Relaxed structures: amorphous SiO2/HfO2 with an oxide layer of 75% Be and 25% Na

Each slab has the added oxide between SiO2 below and HfO2 above. Learned potentials melted, quenched and relaxed it. DFT then relaxed only its middle, for up to 12 steps.

A slab (Be6Hf24Na2O103Si24), relaxed in r2SCAN:
159
Lattice="10.5 0 0 0 10.5 0 0 0 28" pbc="T T F"
O 0.8 4.905 5.444
O 2.121 7.28 5.428
O 3.674 9.359 5.733
O 4.831 1.484 5.837
O 0.813 2.128 5.789
O 10.127 7.461 5.799
O 3.021 3.514 5.905
Si 0.868 6.426 6.011
O 6.137 9.443 6.068
Si 1.425 3.586 6.192
O 0.05 10.174 6.202
Si 4.831 10.38 6.311
Si 3.241 7.932 6.4
Si 4.372 2.923 6.593
O 5.405 4.219 6.578
O 4.287 6.705 6.584
O 6.742 6.724 6.821
Si 9.913 8.779 6.752
Si 0.687 0.964 6.939
O 8.355 8.876 6.982
Si 6.857 8.357 7.064
Si 5.452 5.758 7.191
O 1.055 6.288 7.63
O 2.126 0.716 7.682
O 1.073 3.748 7.768
O 2.691 8.242 7.917
O 4.603 10.493 7.904
O 4.023 2.496 8.136
O 10.264 1.556 8.163
O 0.096 8.623 8.215
Si 3.498 0.993 8.534
Si 1.317 7.613 8.52
O 6.269 8.581 8.55
O 5.309 5.519 8.798
Si 0.381 2.865 8.922
O 8.482 6.945 9.266
O 9.634 3.498 9.735
Si 7.293 7.933 9.718
O 6.961 2.701 9.909
O 1.639 2.766 9.969
O 3.375 0.85 10.134
O 1.103 7.208 10.08
Si 5.063 6.023 10.329
Be 9.524 6.71 10.315
O 3.624 6.779 10.422
O 8.134 9.184 10.365
Si 8.358 2.828 10.571
O 6.251 7.089 10.675
Na 5.598 1.288 10.774
O 8.942 1.307 10.999
Si 2.47 1.907 11.032
Si 2.279 7.07 11.255
Si 8.517 10.323 11.441
O 4.938 4.872 11.497
O 9.425 6.37 11.726
O 1.359 1.087 11.832
O 3.605 2.663 11.926
O 8.271 3.799 11.949
Be 8.399 5.384 12.11
O 2.261 8.391 12.12
O 7.029 10.468 12.137
O 1.799 5.853 12.198
O 9.875 9.781 12.286
Si 4.417 3.889 12.694
O 4.433 9.872 12.725
Be 2.953 9.489 12.886
Si 0.495 0.329 12.966
O 7.196 5.585 13.124
Si 5.97 9.684 13.105
Be 7.278 3.929 13.225
Na 0.009 7.631 13.249
O 6.428 8.147 13.245
O 5.723 3.409 13.591
O 0.666 3.981 13.65
Si 1.802 5.122 13.649
O 10.011 1.241 13.834
O 3.321 4.494 13.752
O 1.773 10.192 13.834
Si 6.538 6.753 14.051
O 6.326 10.486 14.474
O 8.008 3.433 14.603
O 5.082 6.352 14.681
Hf 9.993 2.948 14.815
O 1.429 6.156 14.853
Be 2.405 0.491 15.188
Be 6.535 3.301 15.192
O 3.915 0.799 15.313
O 7.568 6.942 15.275
Si 5.409 0.595 15.64
O 1.4 1.729 15.604
O 6.299 1.934 16.122
Hf 4.367 5.754 16.43
O 10.12 4.34 16.467
O 6.15 4.417 16.456
O 2.106 9.897 16.524
O 9.418 1.916 16.645
O 2.677 4.501 16.668
O 9.459 9.861 16.791
O 6.035 10.106 16.846
Hf 1.028 5.934 16.888
O 9.641 6.844 16.878
Hf 0.601 0.652 17.039
Hf 7.724 6.097 17.039
O 3.005 7.111 17.018
Hf 7.853 0.672 17.131
O 5.74 6.929 17.383
O 4.303 2.152 18.128
Hf 2.505 8.739 18.115
Hf 5.944 3.241 18.193
Hf 2.681 3.29 18.245
Hf 9.656 3.378 18.197
Hf 9.663 8.405 18.239
Hf 6.111 8.668 18.297
O 7.711 2.143 18.441
O 0.923 2.16 18.356
O 0.947 7.427 18.369
O 7.854 7.489 18.488
O 4.417 4.684 18.633
O 7.97 4.667 18.565
O 0.845 4.701 18.675
O 4.306 9.459 18.724
O 0.795 9.911 18.741
O 7.788 9.949 18.728
O 2.599 3.489 20.337
O 6.096 3.491 20.338
O 9.598 3.485 20.341
O 2.598 8.737 20.352
O 6.096 8.738 20.353
O 9.597 8.735 20.351
O 2.599 0.763 20.54
O 6.101 0.763 20.542
O 9.599 0.758 20.545
O 2.598 6.015 20.537
O 6.103 6.015 20.542
O 9.6 6.013 20.538
Hf 0.849 4.901 20.823
Hf 4.349 4.903 20.823
Hf 7.851 4.901 20.826
Hf 0.85 10.149 20.836
Hf 7.848 10.148 20.838
Hf 4.349 10.15 20.836
Hf 2.6 2.24 21.922
Hf 6.099 2.239 21.923
Hf 9.6 2.235 21.924
Hf 2.599 7.482 21.932
Hf 6.101 7.484 21.933
Hf 9.601 7.481 21.932
O 0.852 3.53 22.293
O 4.345 3.531 22.293
O 7.845 3.528 22.295
O 0.849 8.776 22.308
O 4.348 8.777 22.308
O 7.844 8.775 22.309
O 0.85 1.091 22.354
O 4.349 1.092 22.353
O 7.849 1.09 22.358
O 0.848 6.335 22.353
O 4.349 6.336 22.352
O 7.854 6.335 22.356

A slab (Be6Hf24Na2O103Si24), relaxed in r2SCAN:
159
Lattice="10.5 0 0 0 10.5 0 0 0 28" pbc="T T F"
O 8.537 1.519 5.375
O 7.627 9.33 5.412
O 7.318 6.586 5.477
O 9.685 7.836 5.607
O 0.241 3.421 5.718
O 8.149 4.062 5.65
O 1.026 5.926 5.881
Si 9.214 2.897 6.034
O 5.529 4.662 6.022
Si 8.112 7.9 6.042
Si 7.677 0.293 6.106
Si 7.079 5.138 6.212
O 2.837 4.144 6.269
O 6.146 0.677 6.539
Si 1.261 4.443 6.519
Si 0.442 7.311 6.46
O 1.574 8.473 6.726
Si 4.309 4.074 6.948
O 4.557 2.524 7.26
O 8.451 0.153 7.524
O 9.367 2.627 7.632
O 7.882 7.853 7.663
O 7.405 5.312 7.803
Si 5.653 1.527 7.859
O 10.353 6.924 7.911
O 3.285 7.091 8.024
O 0.984 4.418 8.139
Si 2.449 8.462 8.109
Si 8.473 1.536 8.392
O 4.376 4.827 8.382
O 7.002 2.208 8.462
O 3.362 9.729 8.457
Si 7.291 6.694 8.652
O 5.745 7.101 8.8
Si 0.22 5.627 8.938
Si 4.351 6.326 8.958
O 5.101 0.787 9.188
O 1.371 8.742 9.299
Si 3.616 0.341 9.548
O 9.12 1.134 9.79
O 2.616 1.615 9.803
O 9.634 4.891 9.89
O 1.123 6.37 10.059
O 7.939 6.786 10.126
O 3.872 6.25 10.495
Si 0.826 7.9 10.536
O 9.831 8.356 10.873
O 3.18 10.202 11.03
Si 2.198 1.097 11.315
Si 9.744 1.323 11.263
O 0.703 0.546 11.415
O 10.295 2.858 11.353
Si 9.749 4.367 11.436
Si 8.39 7.71 11.429
O 7.014 8.606 11.624
O 2.02 7.96 11.728
Si 3.284 6.856 11.844
O 8.308 4.429 12.182
O 0.346 5.202 12.315
O 4.345 8.032 12.297
Be 3.05 9.201 12.336
O 8.715 0.877 12.359
O 2.962 1.78 12.535
Si 5.789 8.92 12.637
O 5.31 10.422 12.608
O 8.813 7.126 12.834
O 2.882 5.729 12.899
Be 4.109 0.582 13.356
Si 1.472 5.066 13.485
O 2.91 9.986 13.631
Be 8.884 1.207 13.834
Si 8.121 4.13 13.79
O 1.642 3.529 13.865
Be 2.588 2.338 13.959
O 6.608 3.501 14.019
O 9.164 2.913 14.081
O 6.092 8.401 14.141
O 0.72 8.374 14.336
O 4.598 1.66 14.448
O 10.267 0.685 14.522
O 7.312 0.992 14.669
Hf 9.736 7.145 14.735
Si 6.122 2.156 14.83
O 8.355 5.384 14.756
O 0.978 5.787 14.819
Na 6.174 6.288 14.848
Hf 1.369 10.025 15.095
O 2.113 1.61 15.273
O 8.625 8.64 15.285
Hf 0.158 2.514 15.394
Hf 6.963 9.623 15.456
O 5.847 2.551 16.367
Be 0.955 5.552 16.526
O 5.378 10.381 16.486
O 0.808 3.926 16.616
O 2.75 10.082 16.71
Hf 3.81 1.394 16.788
O 9.274 2.187 16.774
O 4.859 6.118 16.757
O 10.399 6.734 16.827
O 0.2 10.01 16.946
O 3.542 3.372 17.169
Hf 5.354 4.307 17.407
O 7.429 9.113 17.443
O 2.074 5.573 17.81
O 7.285 4.256 18.011
Be 0.541 7.571 17.979
O 2.115 1.618 18.148
Hf 9.084 10.072 18.189
Na 8.557 6.226 18.339
Hf 3.637 6.743 18.321
O 2.008 8.114 18.293
Hf 1.662 3.622 18.38
Hf 5.901 10.082 18.445
Hf 1.582 10.179 18.407
Hf 8.571 2.84 18.472
O 7.581 0.944 18.613
O 4.658 1.097 18.736
O 10.117 4.221 18.896
O 4.832 8.353 18.875
O 10.001 8.397 18.904
O 10.204 1.052 19.006
O 4.464 4.952 19.017
O 6.27 2.982 20.544
O 6.268 6.486 20.546
O 6.268 9.993 20.542
O 1.023 2.977 20.564
O 1.021 6.482 20.567
O 1.022 9.984 20.566
O 3.741 2.984 20.748
O 3.739 6.486 20.744
O 3.739 9.985 20.746
O 8.995 9.982 20.75
O 8.995 2.979 20.752
O 8.996 6.483 20.754
Hf 4.858 1.235 21.026
Hf 10.113 1.231 21.047
Hf 4.857 4.735 21.027
Hf 10.11 4.731 21.049
Hf 4.856 8.237 21.025
Hf 10.111 8.233 21.049
Hf 2.277 2.982 22.146
Hf 7.518 2.98 22.133
Hf 2.278 6.483 22.147
Hf 7.519 6.484 22.133
Hf 2.277 9.983 22.147
Hf 7.519 9.984 22.131
O 0.982 1.235 22.524
O 6.226 1.24 22.503
O 0.981 4.732 22.523
O 6.225 4.737 22.5
O 0.982 8.235 22.524
O 6.226 8.242 22.496
O 3.427 1.232 22.564
O 8.668 1.23 22.565
O 3.425 4.735 22.562
O 8.665 4.73 22.564
O 3.426 8.233 22.563
O 8.666 8.234 22.566

A slab (Be6Hf24Na2O103Si24), relaxed in r2SCAN:
159
Lattice="10.5 0 0 0 10.5 0 0 0 28" pbc="T T F"
O 0.289 7.352 5.406
O 8.168 8.371 5.404
O 5.524 9.154 5.536
O 7.539 0.433 5.564
O 8.546 5.795 5.614
O 2.95 8.216 5.611
O 7.878 3.098 5.94
Si 9.219 7.242 5.939
Si 7.068 9.426 6.006
O 3.415 0.221 6.266
O 9.895 1.526 6.333
O 10.325 4.081 6.311
Si 1.636 7.568 6.332
Si 4.06 9.236 6.265
Si 8.265 1.59 6.441
Si 8.732 4.411 6.432
O 1.94 2.366 6.459
Si 0.412 2.685 6.876
O 2.099 6.208 7.105
Si 2.875 1.327 7.31
O 1.203 8.597 7.522
O 9.375 7.399 7.556
O 7.112 9.356 7.638
O 4.313 8.902 7.816
O 7.849 1.303 8.02
O 4.19 2.051 7.956
O 8.316 4.594 7.976
Si 10.303 8.498 8.319
O 9.588 9.929 8.27
O 1.874 0.763 8.5
O 0.317 2.795 8.505
O 5.764 4.244 8.505
O 3.12 4.274 8.53
Si 2.657 5.803 8.58
Si 8.041 10.284 8.605
Si 4.426 3.384 8.858
O 3.954 6.67 9.035
Si 7.226 4.475 9.137
Si 4.276 8.254 9.296
Si 0.903 1.647 9.507
O 1.337 5.734 9.533
O 0.31 8.396 9.898
O 7.377 5.83 10.005
O 5.624 8.333 10.111
O 2.972 8.836 10.124
O 7.487 3.262 10.179
O 7.84 10.385 10.203
O 10.267 0.872 10.353
O 4.553 2.992 10.383
O 1.794 2.305 10.694
Si 1.6 8.52 10.91
Si 0.843 5.799 11.07
O 9.772 6.107 11.176
Si 8.952 0.517 11.257
Si 8.158 6.049 11.416
Be 6.225 8.167 11.484
O 1.734 7.038 11.637
O 4.871 0.719 11.748
Si 4.757 2.336 11.812
Si 7.566 3.205 11.802
O 8.477 1.889 12.026
O 1.308 4.519 11.971
O 7.415 7.308 12.082
Si 1.833 2.987 12.152
O 1.504 9.464 12.234
O 8.01 4.677 12.311
O 9.126 9.957 12.4
O 6.099 2.94 12.474
O 3.428 2.828 12.658
Na 3.82 6.854 12.738
O 5.285 8.686 12.655
Si 5.037 10.222 13.049
O 1.16 2.264 13.439
Si 1.317 8.89 13.794
Be 9.467 9.466 13.762
O 6.356 0.14 13.894
O 3.754 0.009 13.985
O 10.36 8.253 13.983
O 2.522 7.947 14.214
Na 6.843 8.058 14.257
O 8.207 2.946 14.515
Hf 2.579 1.417 14.622
O 1.262 10.21 14.84
O 3.872 5.837 14.862
Hf 7.614 1.178 14.952
O 9.089 10.3 15.059
Be 2.85 6.896 15.207
O 4.049 2.596 15.276
Be 9.208 3.153 15.568
Hf 4.133 4.332 16.061
Hf 0.092 0.135 16.529
O 9.506 1.901 16.493
O 9.398 4.356 16.512
O 6.365 6.992 16.52
O 1.851 1.392 16.567
O 2.076 4.121 16.569
O 6.122 4.218 16.61
O 2.071 6.804 16.587
O 6.663 1.367 16.691
O 9.404 6.78 16.832
Hf 0.608 5.43 17.122
Hf 7.656 5.533 17.097
O 8.802 9.841 17.612
Be 7.44 0.222 17.796
O 0.76 9.1 17.753
O 3.903 9.129 17.781
Hf 2.237 2.666 18.117
Hf 5.99 2.737 18.142
O 4.095 3.629 18.073
O 6.22 9.766 18.052
Be 4.766 10.373 18.077
Hf 5.714 7.85 18.185
Hf 2.422 7.922 18.231
Hf 9.395 2.806 18.347
Hf 9.493 8.121 18.287
O 0.589 3.976 18.544
O 7.691 4.024 18.521
O 4.31 1.217 18.66
O 0.488 1.404 18.708
O 4.091 6.719 18.724
O 7.61 6.873 18.73
O 7.717 1.442 18.815
O 0.651 6.696 18.761
O 2.381 2.619 20.39
O 5.877 2.615 20.389
O 9.38 2.613 20.389
O 2.373 7.867 20.385
O 5.88 7.864 20.387
O 9.382 7.864 20.387
O 2.38 0.092 20.581
O 5.879 0.089 20.578
O 9.38 0.088 20.578
O 2.378 5.34 20.58
O 5.88 5.339 20.58
O 9.38 5.335 20.576
Hf 0.63 1.208 20.872
Hf 4.13 1.209 20.873
Hf 7.63 1.206 20.871
Hf 0.628 6.458 20.869
Hf 4.129 6.456 20.868
Hf 7.631 6.455 20.869
Hf 2.379 3.873 21.973
Hf 5.879 3.871 21.972
Hf 9.38 3.872 21.971
Hf 2.378 9.121 21.969
Hf 5.879 9.121 21.968
Hf 9.38 9.12 21.969
O 0.63 2.581 22.344
O 4.13 2.581 22.345
O 7.629 2.58 22.34
O 0.629 7.83 22.342
O 4.125 7.831 22.336
O 7.631 7.83 22.339
O 0.627 5.022 22.398
O 4.129 5.023 22.398
O 7.631 5.022 22.399
O 0.628 10.272 22.398
O 4.13 10.271 22.398
O 7.628 10.271 22.398

A slab (Be6Hf24Na2O103Si24), relaxed in r2SCAN:
159
Lattice="10.5 0 0 0 10.5 0 0 0 28" pbc="T T F"
O 8.62 4.161 5.378
O 0.747 5.16 5.536
O 5.714 4.137 5.571
O 2.702 7.331 5.664
O 5.277 7.773 5.85
O 3.892 2.138 5.998
Si 7.195 4.681 6.049
O 7.341 6.293 5.987
Si 10.064 4.243 6.198
O 3.81 9.864 6.175
O 3.202 4.806 6.286
Si 2.022 5.938 6.253
Si 4.367 3.67 6.421
Si 3.845 8.242 6.418
O 0.061 2.708 6.547
O 7.486 8.92 6.636
Si 6.628 7.547 6.704
O 9.301 0.423 6.816
Si 3.911 0.792 6.956
O 9.757 8.275 7.55
Si 8.727 9.537 7.467
O 7.202 4.192 7.586
O 9.688 4.899 7.649
O 1.394 6.51 7.636
Si 9.943 1.676 7.671
O 2.667 0.768 7.967
O 5.21 1.019 7.952
O 4.679 3.568 8.01
O 3.847 7.892 8.022
O 6.277 7.185 8.271
Si 0.535 7.675 8.356
Si 8.517 4.153 8.506
O 8.979 2.593 8.623
O 1.433 8.998 8.6
O 0.371 0.977 8.803
Si 5.148 2.332 8.939
O 8.257 10.079 8.918
Si 1.675 0.043 9.004
Si 4.896 7.31 9.129
O 4.238 5.921 9.681
O 6.539 2.484 9.77
O 10.475 7.195 9.767
O 8.376 4.953 9.941
O 4.096 2.036 10.144
O 4.987 8.259 10.424
Si 8.256 10.257 10.502
O 2.231 10.42 10.505
O 6.678 10.464 10.934
O 8.635 1.28 10.981
O 1.826 5.304 11.005
Si 3.411 5.486 11.019
Si 7.006 1.604 11.074
Si 10.207 7.891 11.182
O 9.183 9.131 11.179
O 1.855 2.73 11.333
Be 1.005 3.977 11.321
Si 3.428 2.618 11.512
Si 8.922 5.208 11.477
O 4.092 4.15 11.661
O 10.047 4.147 11.809
O 1.112 8.372 11.875
Si 2.091 9.704 11.93
O 9.563 6.673 11.999
Si 4.616 8.034 11.993
O 3.709 6.662 12.141
O 6.512 2.193 12.436
O 7.581 5.336 12.489
O 3.567 9.219 12.465
O 1.367 0.255 12.887
O 3.876 1.901 12.896
O 5.934 7.782 12.856
Na 1.436 6.292 13.11
Be 6.653 6.527 13.222
Be 6.462 2.031 13.896
Na 4.394 4.369 13.91
Be 7.645 4.8 13.946
Be 4.152 1.106 14.126
Si 1.328 1.114 14.24
O 1.285 2.7 14.275
O 7.256 3.255 14.496
O 6.542 5.79 14.629
O 9.233 4.723 14.82
O 2.834 0.656 14.936
O 5.612 1.1 14.878
O 2.453 5.044 14.974
O 0.103 0.527 15.11
Be 1.404 3.911 15.118
Si 8.483 3.462 15.497
O 8.881 2.167 16.329
O 0.728 4.103 16.588
O 4.737 4.321 16.648
O 4.468 6.82 16.564
O 8.132 6.977 16.597
O 4.553 9.447 16.641
Hf 6.277 5.848 16.66
O 1.028 6.665 16.729
Hf 6.051 0.311 16.789
O 7.895 4.357 16.806
Hf 2.88 5.581 16.832
O 1.055 9.395 16.807
O 7.996 9.976 16.786
Hf 2.77 0.05 16.887
Hf 9.96 0.39 16.973
Hf 9.76 5.754 16.959
O 1.394 1.424 17.393
O 4.192 1.393 17.458
O 6.521 1.913 17.932
Hf 4.757 3.134 18.23
Hf 8.043 8.37 18.18
Hf 8.115 3.003 18.346
Hf 0.882 3.068 18.288
O 6.316 7.13 18.306
Hf 1.048 8.09 18.297
Hf 4.54 8.157 18.251
O 2.796 4.093 18.512
O 2.822 6.992 18.48
O 9.74 7.095 18.501
O 9.729 1.811 18.601
O 9.768 4.439 18.672
O 2.842 9.561 18.733
O 6.228 9.644 18.674
O 9.804 9.591 18.695
O 6.355 4.35 18.772
O 1.048 3.208 20.374
O 4.547 3.213 20.372
O 8.055 3.208 20.374
O 1.051 8.457 20.382
O 4.55 8.461 20.379
O 8.059 8.456 20.383
O 1.047 0.485 20.577
O 4.549 0.487 20.571
O 8.051 0.483 20.576
O 1.05 5.735 20.575
O 4.551 5.739 20.567
O 8.052 5.736 20.571
Hf 2.8 4.625 20.855
Hf 6.3 4.626 20.855
Hf 9.801 4.623 20.86
Hf 2.797 9.873 20.864
Hf 6.299 9.874 20.863
Hf 9.801 9.871 20.868
Hf 1.048 1.962 21.962
Hf 4.548 1.963 21.956
Hf 8.049 1.96 21.96
Hf 1.051 7.208 21.966
Hf 4.552 7.209 21.962
Hf 8.054 7.207 21.965
O 2.797 3.258 22.33
O 6.297 3.256 22.326
O 9.798 3.256 22.335
O 2.799 8.505 22.338
O 6.302 8.505 22.335
O 9.804 8.503 22.345
O 2.799 0.817 22.386
O 6.297 0.816 22.384
O 9.797 0.815 22.39
O 2.804 6.062 22.383
O 6.301 6.063 22.383
O 9.8 6.061 22.387

A slab (Be6Hf24Na2O103Si24), relaxed in r2SCAN:
159
Lattice="10.5 0 0 0 10.5 0 0 0 28" pbc="T T F"
O 6.755 5.609 5.407
O 3.919 6.022 5.397
O 9.316 6.219 5.414
O 10.026 8.776 5.413
O 8.464 3.611 5.581
O 1.366 6.71 5.579
O 8.96 0.891 5.796
Si 8.218 5.173 5.98
Si 10.4 7.28 5.981
O 2.693 2.35 6.094
O 5.055 3.831 6.148
Si 5.292 5.45 6.08
O 0.951 0.298 6.261
Si 9.948 10.167 6.263
Si 2.692 6.386 6.431
Si 8.991 2.382 6.5
O 4.995 1.237 6.788
Si 4.161 2.634 6.765
O 0.071 2.704 6.772
Si 1.38 1.749 6.859
O 3.12 7.67 7.325
O 5.401 6.365 7.447
O 5.299 9.043 7.399
O 2.547 5.173 7.524
O 8.339 5.241 7.599
O 10.437 7.407 7.612
O 9.418 9.768 7.762
Si 5.199 0.071 7.914
O 8.08 2.36 7.854
Si 4.609 7.704 7.982
O 3.86 3.095 8.288
O 1.715 1.569 8.423
O 6.625 0.3 8.622
Si 9.597 8.398 8.612
O 3.906 0.121 8.893
Si 3.162 4.442 8.852
O 8.208 7.57 8.881
Si 8.342 5.941 9.04
Si 7.493 1.576 9.152
Si 2.442 0.474 9.406
O 4.887 7.58 9.563
O 1.881 9.44 9.583
O 1.771 4.326 9.72
O 4.282 5.126 9.807
O 9.695 5.487 9.861
O 6.96 5.652 9.895
O 6.499 2.533 10.017
O 10.084 8.644 10.113
O 8.693 1.167 10.161
Si 5.43 6.191 10.276
O 1.463 6.846 10.351
Si 0.75 5.363 10.454
Si 1.121 8.412 10.554
O 2.426 1.123 10.844
Si 6.138 2.585 11.61
Si 8.982 1.398 11.766
O 5.502 6.618 11.818
O 4.735 1.814 11.883
O 10.14 2.527 11.94
O 0.617 4.896 11.991
O 1.051 8.8 12.133
Si 3.161 1.602 12.2
O 5.986 4.061 12.178
Na 7.971 5.552 12.187
O 7.46 1.853 12.37
Be 9.81 9.14 12.39
O 9.495 0.086 12.466
O 2.299 2.909 12.607
Si 0.749 3.425 12.756
O 8.947 7.992 12.779
O 3.028 0.41 13.275
Si 5.248 6.971 13.391
O 3.998 7.973 13.519
Hf 2.417 9.117 13.63
Be 5.636 4.213 13.684
O 8.278 3.9 13.768
O 6.613 7.593 13.96
Be 7.447 2.574 14.143
O 4.912 5.546 14.146
Si 8.217 7.935 14.228
O 0.454 3.599 14.311
O 5.994 3.101 14.637
O 8.849 6.591 14.906
Hf 9.396 4.699 15.074
O 8.256 9.305 15.077
O 1.347 9.316 15.15
O 7.788 1.537 15.3
Be 8.634 0.267 15.49
O 2.1 6.275 15.545
Hf 3.873 5.435 16.068
O 2.967 3.608 16.176
Na 6.131 9.444 16.408
O 8.255 4.026 16.523
O 9.776 0.471 16.637
Hf 6.452 2.736 16.639
O 4.74 7.323 16.569
O 5.264 1.123 16.86
O 0.238 4.501 16.935
O 5.638 4.616 16.996
O 10.197 7.885 16.998
Hf 0.873 9.662 17.058
Hf 1.541 2.776 17.185
O 2.183 0.767 17.282
Hf 1.214 6.446 17.282
O 2.152 8.267 17.832
Be 6.302 5.676 17.945
O 2.98 5.765 18.014
O 7.822 6.059 18.195
O 7.824 9.494 18.239
Hf 4.002 1.014 18.348
O 7.774 2.385 18.289
Hf 9.153 4.239 18.333
Hf 4.044 7.694 18.361
Hf 8.868 0.716 18.475
Hf 8.871 7.783 18.482
O 10.366 2.564 18.747
O 2.633 2.844 18.753
O 4.726 9.618 18.764
O 5.048 2.718 18.937
O 10.336 6.07 18.917
O 10.384 9.702 18.923
O 5.368 6.276 18.996
Be 3.829 3.748 19.097
O 3.949 0.846 20.542
O 9.2 0.851 20.54
O 3.953 4.347 20.543
O 9.203 4.352 20.541
O 9.206 7.844 20.543
O 3.955 7.852 20.545
O 1.224 0.846 20.736
O 6.474 0.847 20.739
O 1.228 4.347 20.738
O 6.478 4.348 20.737
O 1.233 7.846 20.736
O 6.48 7.845 20.738
Hf 0.11 2.597 21.023
Hf 5.36 2.597 21.026
Hf 0.112 6.097 21.027
Hf 5.364 6.096 21.027
Hf 0.113 9.594 21.023
Hf 5.361 9.595 21.027
Hf 2.695 0.845 22.125
Hf 7.945 0.847 22.124
Hf 2.696 4.344 22.126
Hf 7.947 4.347 22.126
Hf 2.699 7.845 22.128
Hf 7.949 7.845 22.127
O 3.987 2.596 22.495
O 9.237 2.599 22.492
O 3.99 6.094 22.496
O 9.241 6.096 22.498
O 3.99 9.597 22.5
O 9.239 9.598 22.491
O 1.546 2.594 22.552
O 6.797 2.598 22.553
O 1.549 6.096 22.556
O 6.8 6.096 22.555
O 1.548 9.594 22.552
O 6.799 9.595 22.553

A slab (Be6Hf24Na2O103Si24), relaxed in r2SCAN:
159
Lattice="10.5 0 0 0 10.5 0 0 0 28" pbc="T T F"
O 9.346 1.275 5.542
O 10.116 6.56 5.527
O 10.09 9.16 5.457
O 9.196 4.045 5.673
O 2.081 8.043 5.767
Si 0.441 7.893 6.039
O 7.469 5.895 6.207
Si 9.2 10.285 6.233
Si 9.087 5.543 6.318
O 7.614 9.796 6.33
O 4.703 9.292 6.357
O 5.853 1.203 6.524
Si 9.341 2.633 6.462
O 4.55 5.86 6.514
Si 3.198 8.731 6.839
Si 6.062 10.117 6.869
O 5.995 3.833 6.985
Si 6.083 5.442 6.981
O 8.076 2.392 7.442
O 0.166 2.857 7.364
O 2.293 9.936 7.433
Si 6.465 2.39 7.467
O 10.027 10.475 7.638
Si 3.392 6.002 7.715
O 0.282 7.858 7.68
O 1.754 5.787 7.782
O 9.614 5.577 7.895
O 3.493 7.612 7.992
Si 1.002 10.329 8.333
O 6.267 6.156 8.424
Si 0.398 6.431 8.491
O 6.15 9.936 8.485
O 3.85 4.76 8.685
O 1.461 1.271 8.914
Si 0.568 2.601 8.906
O 6.029 2.026 8.984
O 1.455 3.83 9.363
Si 6.352 0.547 9.644
Si 6.658 5.469 9.829
O 0.89 9.566 9.753
O 9.715 2.596 9.854
O 7.986 4.591 9.895
Si 2.889 4.263 9.982
O 0.346 6.699 10.048
O 7.736 0.15 10.465
O 3.52 3.063 10.793
Si 9.087 3.744 10.816
O 2.399 5.486 10.986
O 5.755 5.638 11.034
O 5.513 0.192 11.073
O 3.089 9.677 11.213
Si 1.53 10.088 11.2
O 10.256 4.654 11.381
Si 0.845 5.861 11.377
O 1.391 1.199 11.487
Be 4.012 0.209 11.667
Si 6.942 10.022 11.792
Be 2.498 2.292 11.857
O 6.814 8.411 11.892
Na 9.699 0.763 12.055
O 8.314 3.083 12.089
O 0.597 9.352 12.293
Na 4.897 4.222 12.451
O 3.68 1.347 12.658
O 0.64 6.631 12.77
O 2.07 3.498 12.916
Be 0.424 8.144 13.148
O 7.449 0.137 13.151
Si 6.815 7.437 13.235
O 8.113 6.532 13.418
O 5.464 6.559 13.398
Si 8.623 3.068 13.724
O 9.482 1.731 14.063
O 9.711 4.212 14.149
Si 3.429 1.273 14.25
Si 2.631 3.992 14.286
O 3.45 5.379 14.434
O 10.211 8.189 14.529
O 6.769 8.507 14.5
Be 7.444 9.932 14.52
O 7.262 3.148 14.603
Si 4.423 6.675 14.645
O 3.643 8.055 14.647
O 1.91 1.158 14.787
O 3.808 2.841 14.779
Hf 9.549 6.097 14.777
O 4.43 0.205 14.854
Be 4.179 9.295 15.295
Hf 0.261 2.037 15.584
O 1.679 3.832 15.619
O 5.39 6.574 16
O 7.799 10.073 16.036
O 0.662 6.385 16.104
O 10.442 0.168 16.334
O 8.425 5.016 16.286
O 8.665 7.467 16.473
Hf 0.056 8.495 16.457
Hf 7.185 3.364 16.627
Hf 6.768 8.237 16.634
O 5.112 3.958 16.792
O 1.976 9.008 16.792
O 4.841 9.102 16.75
O 8.992 2.282 16.861
Hf 3.19 3.095 16.92
O 3.674 1.321 17.485
O 1.336 2.132 17.451
Be 3.323 8.448 17.494
O 6.654 1.581 17.626
Hf 8.581 0.498 17.673
Hf 5.079 5.676 17.911
O 3.349 6.914 17.854
Hf 1.631 0.238 17.951
Hf 5.214 0.223 18.037
Hf 1.376 5.949 17.983
Hf 8.692 5.978 18.046
O 6.726 6.928 18.15
O 10.437 7.278 18.311
O 3.163 4.437 18.398
O 7.015 4.457 18.436
O 10.347 4.673 18.436
O 6.965 9.593 18.378
O 10.273 9.875 18.488
O 3.377 9.633 18.601
O 1.598 0.401 20.109
O 5.11 0.396 20.114
O 8.61 0.401 20.111
O 1.593 5.649 20.107
O 5.109 5.646 20.108
O 8.598 5.652 20.109
O 1.599 3.125 20.3
O 5.102 3.12 20.298
O 8.599 3.124 20.302
O 1.604 8.376 20.296
O 5.107 8.373 20.301
O 8.605 8.374 20.307
Hf 3.35 4.239 20.588
Hf 6.851 4.243 20.592
Hf 10.348 4.244 20.59
Hf 3.355 9.492 20.593
Hf 6.858 9.491 20.596
Hf 10.355 9.496 20.593
Hf 1.599 1.659 21.692
Hf 5.103 1.658 21.693
Hf 8.602 1.658 21.693
Hf 1.601 6.909 21.687
Hf 5.104 6.905 21.69
Hf 8.604 6.906 21.694
O 3.352 0.367 22.06
O 6.859 0.368 22.064
O 10.355 0.367 22.067
O 3.351 2.808 22.118
O 6.848 2.809 22.122
O 10.35 2.81 22.12
O 3.351 5.616 22.052
O 6.853 5.616 22.066
O 10.348 5.617 22.062
O 3.352 8.056 22.118
O 6.852 8.058 22.123
O 10.357 8.059 22.12
